Relaxed structures: Fd-3m Gd2Ti2O7(100) on Pnma Cd2GeAs4(001)

1 cell of Gd2Ti2O7(100) on 1 of Cd2GeAs4(001), with [01-1] along [100]; the film is strained by +3.5% and +0.9% in the plane and −1.4% along its normal. The learned potential PET-MAD placed the film on the substrate, for up to three pairs of terminations. DFT then relaxed up to 6 Å on each side of the interface, with the rest of the substrate held and the rest of the film rigid, and the same atoms of each slab alone.

The interface (32 As, 16 Cd, 16 Gd, 8 Ge, 56 O and 16 Ti atoms), relaxed in r2SCAN+rVV10:
144
Lattice="7.2303 0 0 0 7.4164 0 0 0 60.48" pbc="T T F"
As 0.278 3.783 6.917
As 0.272 7.347 6.914
Cd 2.626 0.001 8.05
Cd 2.626 3.703 8.06
Ge 6.765 1.857 8.223
As 6.484 5.564 8.262
As 4.38 1.853 8.796
As 2.921 5.564 9.966
As 0.808 1.851 10.341
Ge 0.538 5.564 10.373
Cd 4.308 0.211 10.995
Cd 4.314 3.505 10.994
As 6.898 0.083 11.57
As 6.901 3.625 11.568
As 3.29 0.098 13.449
As 3.29 3.61 13.449
Cd 0.666 0.19 14.021
Cd 0.666 3.518 14.021
Ge 4.191 5.562 14.624
As 4.443 1.854 14.695
As 6.555 5.562 15.164
As 0.675 1.854 16.189
Ge 3.039 1.854 16.729
As 2.787 5.562 16.658
Cd 6.564 3.898 17.332
Cd 6.564 7.226 17.332
As 3.94 3.806 17.904
As 3.94 7.318 17.904
As 0.325 3.806 19.814
As 0.325 7.318 19.814
Cd 2.949 3.898 20.386
Cd 2.949 7.226 20.386
Ge 6.654 1.854 20.989
As 6.402 5.562 21.06
As 4.29 1.854 21.529
As 2.94 5.562 22.555
As 0.828 1.854 23.023
Ge 0.576 5.562 23.094
Cd 4.281 0.19 23.697
Cd 4.281 3.518 23.697
As 6.905 0.098 24.27
As 6.905 3.61 24.27
As 3.278 0.093 26.169
As 3.29 3.552 26.168
Cd 0.667 0.272 26.76
Cd 0.674 3.445 26.752
Ge 4.223 5.532 27.268
As 4.452 1.816 27.43
As 6.584 5.565 27.706
As 0.731 1.893 29.06
As 2.917 5.505 29.353
Ge 3.12 1.802 29.517
Cd 6.576 4.014 29.942
Cd 6.488 7.255 29.868
As 4.015 3.751 30.679
As 3.957 7.262 30.714
O 7.185 5.708 31.384
Gd 3.178 5.353 33.105
Ti 6.91 5.756 33.133
O 1.06 4.739 33.838
O 5.294 5.256 33.841
O 7.111 7.361 33.908
O 5.551 2.44 34.176
O 3.187 7.229 34.157
O 3.213 3.919 34.842
Gd 5.113 0.445 35.091
Ti 5.103 3.719 35.269
Gd 1.556 0.295 35.495
Ti 1.464 4.062 35.577
O 6.854 3.993 36.196
O 1.694 2.389 36.467
O 1.704 5.591 36.535
O 6.798 0.286 36.61
O 4.709 2.397 36.606
O 4.685 5.506 36.601
O 3.213 0.298 37.18
Ti 3.349 5.79 37.846
Gd 6.74 5.857 37.812
Ti 3.249 2.042 37.881
Gd 6.799 2.101 37.854
O 3.224 3.989 38.624
O 1.735 1.782 39.081
O 4.697 1.798 39.096
O 6.839 3.991 39.069
O 1.756 6.185 39.098
O 4.707 6.196 39.084
O 6.837 0.28 39.569
Ti 1.415 0.282 40.336
Ti 5.028 0.282 40.338
Gd 1.417 3.989 40.338
Gd 5.032 3.991 40.339
O 3.221 0.281 41.105
O 1.084 1.8 41.58
O 5.35 1.781 41.595
O 3.224 3.991 41.607
O 1.091 6.199 41.592
O 5.367 6.185 41.58
O 6.839 3.99 42.052
Gd 3.224 2.137 42.838
Ti 6.84 2.136 42.836
Gd 3.22 5.845 42.834
Ti 6.838 5.845 42.836
O 6.839 0.281 43.62
O 3.224 0.283 44.065
O 1.092 2.488 44.08
O 5.371 2.477 44.094
O 1.082 5.507 44.092
O 5.35 5.49 44.077
O 3.222 3.988 44.565
Gd 1.417 0.283 45.334
Gd 5.032 0.281 45.334
Ti 1.413 3.99 45.334
Ti 5.03 3.991 45.332
O 6.836 3.989 46.1
O 6.839 0.283 46.602
O 1.751 2.477 46.576
O 4.706 2.49 46.588
O 1.735 5.489 46.59
O 4.699 5.508 46.575
O 3.224 0.281 47.048
Ti 3.091 2.048 47.791
Ti 3.195 5.723 47.825
Gd 6.842 5.775 47.763
Gd 6.872 2.136 47.881
O 3.218 3.994 48.468
O 1.693 1.582 48.858
O 6.755 4.015 49.09
O 1.617 6.059 49.065
O 4.642 1.914 49.25
O 4.553 6.109 49.343
O 6.644 0.253 49.379
Ti 1.177 0.087 50.203
Ti 4.84 0.402 50.248
Gd 4.75 4.015 50.223
Gd 1.098 4.385 50.683
O 3.055 0.307 50.865
O 0.883 1.89 51.176
O 0.718 6.384 51.496
O 3.04 3.668 51.562
O 6.395 3.781 51.879
O 5.249 1.115 51.988
Gd 2.72 1.784 52.439
Ti 6.838 2.123 52.446
O 0.874 2.005 53.698

The strained slab of Fd-3m Gd2Ti2O7(100) alone (16 Gd, 56 O and 16 Ti atoms), relaxed in r2SCAN+rVV10:
88
Lattice="7.2303 0 0 0 7.4164 0 0 0 35.84" pbc="T T F"
O 1.098 5.854 6.952
Gd 3.029 5.279 8.162
Ti 7.09 5.631 8.186
O 5.314 4.98 8.482
O 0.994 4.417 9.028
O 3.189 7.096 9.243
O 7.062 7.093 9.224
O 5.566 2.271 9.295
O 3.271 3.928 9.942
Ti 5.16 3.662 10.23
Gd 5.072 0.328 10.341
Gd 1.564 0.265 10.607
Ti 1.497 4.013 10.743
O 6.865 3.959 11.308
O 1.736 2.354 11.589
O 4.749 5.578 11.646
O 4.724 2.418 11.695
O 1.735 5.591 11.652
O 6.846 0.301 11.767
O 3.283 0.292 12.25
Gd 6.833 2.122 12.949
Ti 3.414 5.808 12.925
Gd 6.812 5.858 12.921
Ti 3.319 2.065 12.98
O 3.285 3.993 13.722
O 1.795 1.786 14.179
O 4.757 1.802 14.194
O 6.899 3.995 14.167
O 1.817 6.189 14.196
O 4.768 6.2 14.182
O 6.897 0.284 14.667
Ti 1.475 0.286 15.435
Ti 5.089 0.286 15.436
Gd 1.478 3.993 15.436
Gd 5.092 3.995 15.437
O 3.282 0.285 16.203
O 1.145 1.804 16.678
O 5.411 1.785 16.693
O 3.285 3.995 16.705
O 1.151 6.202 16.69
O 5.427 6.189 16.678
O 6.9 3.994 17.151
Gd 3.284 2.141 17.936
Ti 6.9 2.14 17.934
Gd 3.281 5.849 17.933
Ti 6.898 5.849 17.934
O 6.9 0.285 18.718
O 3.284 0.287 19.163
O 1.152 2.492 19.178
O 5.432 2.481 19.192
O 1.142 5.511 19.19
O 5.411 5.494 19.175
O 3.282 3.992 19.663
Gd 1.477 0.287 20.433
Gd 5.093 0.285 20.432
Ti 1.474 3.994 20.432
Ti 5.09 3.995 20.43
O 6.897 3.993 21.199
O 6.9 0.287 21.701
O 1.812 2.481 21.674
O 4.766 2.494 21.686
O 1.796 5.493 21.689
O 4.76 5.512 21.674
O 3.285 0.285 22.146
Ti 3.152 2.052 22.889
Ti 3.255 5.727 22.923
Gd 6.903 5.779 22.861
Gd 6.933 2.14 22.98
O 3.279 3.998 23.566
O 1.754 1.586 23.956
O 6.816 4.019 24.188
O 1.677 6.063 24.164
O 4.702 1.918 24.348
O 4.613 6.113 24.442
O 6.705 0.257 24.477
Ti 1.238 0.091 25.302
Ti 4.901 0.406 25.346
Gd 4.811 4.019 25.322
Gd 1.159 4.389 25.782
O 3.115 0.311 25.964
O 0.944 1.893 26.274
O 0.778 6.388 26.594
O 3.1 3.672 26.66
O 6.456 3.785 26.977
O 5.31 1.119 27.086
Gd 2.781 1.788 27.538
Ti 6.899 2.127 27.544
O 0.934 2.009 28.796

The interface (32 As, 16 Cd, 16 Gd, 8 Ge, 56 O and 16 Ti atoms), relaxed in r2SCAN+rVV10:
144
Lattice="7.2303 0 0 0 7.4164 0 0 0 60.48" pbc="T T F"
As 0.278 3.783 6.924
As 0.272 7.347 6.921
Cd 2.626 0.001 8.057
Cd 2.626 3.703 8.067
Ge 6.765 1.857 8.229
As 6.484 5.564 8.268
As 4.38 1.853 8.803
As 2.921 5.564 9.973
As 0.808 1.851 10.348
Ge 0.538 5.564 10.38
Cd 4.308 0.211 11.002
Cd 4.314 3.505 11.001
As 6.898 0.083 11.577
As 6.901 3.625 11.575
As 3.29 0.098 13.455
As 3.29 3.61 13.455
Cd 0.666 0.19 14.028
Cd 0.666 3.518 14.028
Ge 4.191 5.562 14.631
As 4.443 1.854 14.702
As 6.555 5.562 15.171
As 0.675 1.854 16.196
Ge 3.039 1.854 16.736
As 2.787 5.562 16.665
Cd 6.564 3.898 17.339
Cd 6.564 7.226 17.339
As 3.94 3.806 17.911
As 3.94 7.318 17.911
As 0.325 3.806 19.82
As 0.325 7.318 19.82
Cd 2.949 3.898 20.393
Cd 2.949 7.226 20.393
Ge 6.654 1.854 20.996
As 6.402 5.562 21.067
As 4.29 1.854 21.536
As 2.94 5.562 22.561
As 0.828 1.854 23.03
Ge 0.576 5.562 23.101
Cd 4.281 0.19 23.704
Cd 4.281 3.518 23.704
As 6.905 0.098 24.276
As 6.905 3.61 24.276
As 3.281 0.055 26.176
As 3.289 3.526 26.176
Cd 0.668 0.225 26.762
Cd 0.682 3.398 26.753
Ge 4.211 5.499 27.3
As 4.454 1.785 27.428
As 6.585 5.507 27.698
As 0.74 1.826 29.057
As 2.926 5.504 29.409
Ge 3.124 1.748 29.51
Cd 6.527 3.909 29.904
Cd 6.529 7.174 29.855
As 3.994 3.685 30.679
As 4.041 7.257 30.712
O 6.911 5.555 31.426
O 1.765 6.593 32.98
Ti 0.175 5.721 33.097
Gd 3.526 5.328 33.162
O 1.355 4.268 33.916
O 5.853 4.697 33.97
O 6.916 7.241 34.129
O 3.743 7.09 34.439
Gd 1.743 0.235 35.078
O 3.654 4.053 35.082
Gd 5.365 0.327 35.568
Ti 1.847 4.031 35.626
Ti 5.445 4.155 35.617
O 0.035 4.008 36.4
O 2.132 2.339 36.461
O 5.159 2.422 36.542
O 2.103 5.667 36.561
O 0.12 0.34 36.72
O 5.203 5.669 36.675
O 3.678 0.328 37.373
Ti 3.671 2.076 37.884
Gd 0.094 2.16 37.892
Gd 0.095 5.937 37.897
Ti 3.648 5.881 37.997
O 3.651 4.059 38.686
O 5.14 1.852 39.143
O 0.036 4.061 39.132
O 2.168 6.266 39.146
O 2.178 1.869 39.158
O 5.119 6.255 39.16
O 0.038 0.35 39.632
Ti 1.847 0.352 40.401
Ti 5.46 0.353 40.399
Gd 1.843 4.061 40.401
Gd 5.458 4.059 40.4
O 3.654 0.352 41.167
O 5.791 1.871 41.642
O 1.508 6.256 41.642
O 1.525 1.851 41.657
O 3.651 4.061 41.669
O 5.784 6.269 41.655
O 0.036 4.06 42.115
Ti 0.035 2.206 42.898
Gd 3.651 2.208 42.9
Ti 0.037 5.916 42.898
Gd 3.655 5.915 42.897
O 0.036 0.351 43.682
O 3.651 0.353 44.128
O 5.783 2.558 44.142
O 1.525 5.56 44.139
O 1.504 2.547 44.156
O 5.793 5.577 44.154
O 3.653 4.058 44.627
Gd 1.843 0.351 45.396
Gd 5.458 0.353 45.397
Ti 1.845 4.061 45.395
Ti 5.462 4.06 45.396
O 0.038 4.06 46.163
O 5.123 2.547 46.638
O 2.175 5.579 46.638
O 0.035 0.353 46.665
O 2.169 2.561 46.65
O 5.14 5.559 46.653
O 3.651 0.352 47.111
Ti 3.651 2.146 47.799
Gd 0.029 2.199 47.912
Ti 3.663 5.749 47.921
Gd 0.051 5.891 47.881
O 3.647 4.021 48.512
O 0.011 4.077 48.991
O 2.079 1.997 49.168
O 5.223 1.99 49.171
O 0.048 0.286 49.287
O 2.153 6.035 49.316
O 5.138 6.035 49.31
Ti 1.877 0.35 50.161
Ti 5.46 0.329 50.17
Gd 5.401 3.938 50.324
Gd 1.842 3.952 50.311
O 3.666 0.485 50.741
O 0.004 3.285 51.461
O 3.603 3.497 51.476
O 6.061 0.448 51.772
O 1.352 0.568 51.791
Gd 3.525 1.767 52.739
Ti 7.206 1.922 52.744
O 5.589 2.192 53.521
O 1.528 2.24 53.623

The strained slab of Fd-3m Gd2Ti2O7(100) alone (16 Gd, 56 O and 16 Ti atoms), relaxed in r2SCAN+rVV10:
88
Lattice="7.2303 0 0 0 7.4164 0 0 0 35.84" pbc="T T F"
O 6.099 5.691 7.024
O 1.962 5.785 7.263
Gd 4.048 5.453 7.999
Ti 0.349 5.701 8.04
O 1.111 4.139 9.117
O 0.37 7.269 9.142
O 3.833 7.208 9.27
O 5.984 5.21 9.472
O 3.719 4.052 9.928
Gd 5.714 7.373 10.355
Gd 2.085 0.235 10.533
Ti 1.897 3.995 10.649
Ti 5.437 4.137 10.793
O 2.203 2.326 11.575
O 5.169 2.34 11.636
O 0.053 3.966 11.576
O 2.194 5.588 11.683
O 0.151 0.257 11.835
O 5.168 5.594 11.864
O 3.656 0.252 12.428
Ti 3.722 1.985 12.97
Gd 0.043 2.117 12.982
Gd 0.114 5.86 13.052
Ti 3.652 5.792 13.159
O 3.662 3.99 13.819
O 2.189 1.799 14.291
O 5.151 1.783 14.276
O 0.047 3.992 14.264
O 2.179 6.197 14.279
O 5.13 6.186 14.293
O 0.049 0.281 14.764
Ti 1.857 0.282 15.533
Ti 5.471 0.283 15.531
Gd 1.854 3.992 15.534
Gd 5.469 3.99 15.533
O 3.664 0.282 16.3
O 1.536 1.782 16.79
O 5.801 1.801 16.775
O 3.661 3.992 16.802
O 1.519 6.186 16.775
O 5.795 6.199 16.787
O 0.046 3.991 17.247
Ti 0.046 2.136 18.031
Gd 3.662 2.138 18.033
Ti 0.048 5.846 18.031
Gd 3.666 5.846 18.029
O 0.046 0.282 18.815
O 3.662 0.284 19.26
O 1.514 2.478 19.289
O 5.794 2.489 19.275
O 1.536 5.491 19.272
O 5.804 5.508 19.287
O 3.664 3.989 19.76
Gd 1.854 0.282 20.529
Gd 5.469 0.284 20.529
Ti 1.856 3.992 20.527
Ti 5.473 3.991 20.529
O 0.049 3.99 21.295
O 0.046 0.284 21.797
O 2.18 2.491 21.783
O 5.134 2.478 21.771
O 2.186 5.509 21.77
O 5.151 5.49 21.785
O 3.662 0.282 22.243
Ti 3.661 2.077 22.931
Gd 0.039 2.129 23.044
Gd 0.062 5.821 23.014
Ti 3.673 5.68 23.054
O 3.658 3.952 23.645
O 0.022 4.008 24.124
O 2.09 1.927 24.301
O 5.234 1.92 24.304
O 0.059 0.216 24.42
O 2.164 5.965 24.449
O 5.149 5.966 24.442
Ti 1.888 0.28 25.293
Ti 5.471 0.26 25.303
Gd 1.853 3.882 25.444
Gd 5.412 3.869 25.457
O 3.676 0.415 25.873
O 0.015 3.215 26.594
O 3.614 3.427 26.609
O 6.072 0.378 26.905
O 1.363 0.498 26.923
Gd 3.535 1.697 27.872
Ti 7.217 1.853 27.877
O 5.6 2.123 28.653
O 1.539 2.171 28.755
